Relaxed crystal structures

CaCu2ZnO4 (P42/mmc), relaxed in r2SCAN:
{"group": "P4_2/mmc", "cell": {"a": 5.623, "c": 5.534}, "sites": [["Ca", "2c", 0, 0.5, 0], ["Zn", "2e", 0, 0, 0.25], ["Cu", "4k", 0.2547, 0.5, 0.5], ["O", "8n", 0.2522, 0.2522, 0.25]]}

CaYMn2O6 (Pmc21), relaxed in r2SCAN:
{"group": "Pmc2_1", "cell": {"a": 7.495, "b": 5.274, "c": 5.429}, "sites": [["Ca", "2a", 0, 0.2394, 0], ["Y", "2b", 0.5, 0.2623, 0.1079], ["Mn", "4c", 0.2468, 0.2468, 0.55], ["O", "2a", 0, 0.3278, 0.5709], ["O", "2b", 0.5, 0.1612, 0.5258], ["O", "4c", 0.216, 0.0503, 0.2501], ["O", "4c", 0.3023, 0.4582, 0.8407]]}

CaRuSiO5 (C2/c), relaxed in r2SCAN:
{"group": "C2/c", "cell": {"a": 6.596, "b": 8.745, "c": 7.023, "beta": 113.83}, "sites": [["Ca", "4e", 0, 0.1623, 0.25], ["Ru", "4b", 0, 0.5, 0], ["Si", "4e", 0, 0.1846, 0.75], ["O", "4e", 0, 0.5689, 0.75], ["O", "8f", 0.1782, 0.0686, 0.9162], ["O", "8f", 0.387, 0.2117, 0.3756]]}

CaMnO(AsO4) (C2/c), relaxed in r2SCAN:
{"group": "C2/c", "cell": {"a": 6.74, "b": 8.931, "c": 6.84, "beta": 111.71}, "sites": [["Ca", "4e", 0, 0.1732, 0.25], ["Mn", "4b", 0, 0.5, 0], ["As", "4e", 0, 0.1793, 0.75], ["O", "4e", 0, 0.5717, 0.75], ["O", "8f", 0.1732, 0.0658, 0.9312], ["O", "8f", 0.3847, 0.2127, 0.3828]]}

CaMnGeO5 (C2/c), relaxed in r2SCAN:
{"group": "C2/c", "cell": {"a": 6.549, "b": 8.727, "c": 6.965, "beta": 113.86}, "sites": [["Ca", "4e", 0, 0.1722, 0.25], ["Mn", "4b", 0, 0.5, 0], ["Ge", "4e", 0, 0.1871, 0.75], ["O", "4e", 0, 0.5651, 0.75], ["O", "8f", 0.1939, 0.0605, 0.9269], ["O", "8f", 0.394, 0.2027, 0.3988]]}

CaTcO3 (Pnma), relaxed in SCAN:
{"group": "Pnma", "cell": {"a": 5.547, "b": 7.711, "c": 5.391}, "sites": [["Ca", "4c", 0.0537, 0.25, 0.9873], ["Tc", "4b", 0, 0, 0.5], ["O", "4c", 0.4727, 0.25, 0.0925], ["O", "8d", 0.2963, 0.0476, 0.7005]]}

CaMnO2 (I-42d), relaxed in r2SCAN:
{"group": "I-42d", "cell": {"a": 4.926, "c": 9.811}, "sites": [["Mn", "4a", 0, 0, 0], ["Ca", "4b", 0, 0, 0.5], ["O", "8d", 0.214, 0.25, 0.125]]}

CaCeMnFeO6 (P21), relaxed in r2SCAN:
{"group": "P2_1", "cell": {"a": 7.579, "b": 5.377, "c": 5.516, "beta": 89.73}, "sites": [["Ce", "2a", 0.2506, 0.985, 0.799], ["Ca", "2a", 0.7498, 0.0066, 0.7006], ["Mn", "2a", -0.0001, 0.4956, 0.7482], ["Fe", "2a", 0.4996, 0.4953, 0.7482], ["O", "2a", 0.2418, 0.0773, 0.2258], ["O", "2a", 0.7579, 0.9042, 0.275], ["O", "2a", 0.045, 0.7057, 0.0394], ["O", "2a", 0.9526, 0.2907, 0.4545], ["O", "2a", 0.4577, 0.7013, 0.044], ["O", "2a", 0.5452, 0.3, 0.4479]]}

Ca2MnTaO6 (P21/c), relaxed in r2SCAN:
{"group": "P2_1/n", "cell": {"a": 5.483, "b": 5.634, "c": 7.527, "beta": 89.6}, "sites": [["Ca", "4e", 0.9907, 0.0503, 0.2502], ["Mn", "2b", 0.5, 0, 0], ["Ta", "2c", 0, 0.5, 0], ["O", "4e", 0.7083, 0.3036, 0.0452], ["O", "4e", 0.1952, 0.2107, 0.9543], ["O", "4e", 0.086, 0.4734, 0.2571]]}

CaMnFeThO6 (P21), relaxed in r2SCAN:
{"group": "P2_1", "cell": {"a": 7.598, "b": 5.389, "c": 5.727, "beta": 89.57}, "sites": [["Th", "2a", 0.2486, 0.985, 0.8205], ["Ca", "2a", 0.7506, 0.0132, 0.6867], ["Mn", "2a", -0.0018, 0.4964, 0.7394], ["Fe", "2a", 0.5044, 0.4977, 0.7375], ["O", "2a", 0.2462, 0.0936, 0.2225], ["O", "2a", 0.7522, 0.9048, 0.2778], ["O", "2a", 0.0462, 0.7151, 0.0658], ["O", "2a", 0.9495, 0.2949, 0.4297], ["O", "2a", 0.4531, 0.7091, 0.0468], ["O", "2a", 0.5485, 0.3081, 0.4448]]}

CaMnFeHfO6 (P21), relaxed in r2SCAN:
{"group": "P2_1", "cell": {"a": 7.501, "b": 5.175, "c": 5.566, "beta": 89.27}, "sites": [["Hf", "2a", 0.2439, 0.975, 0.8298], ["Ca", "2a", 0.7474, 0.0253, 0.6843], ["Mn", "2a", 0.0004, 0.5016, 0.7466], ["Fe", "2a", 0.5051, 0.5125, 0.7447], ["O", "2a", 0.2442, 0.1122, 0.1913], ["O", "2a", 0.7499, 0.8522, 0.2851], ["O", "2a", 0.0593, 0.7224, 0.0507], ["O", "2a", 0.9326, 0.3187, 0.4157], ["O", "2a", 0.4308, 0.7346, 0.0254], ["O", "2a", 0.5659, 0.345, 0.4274]]}
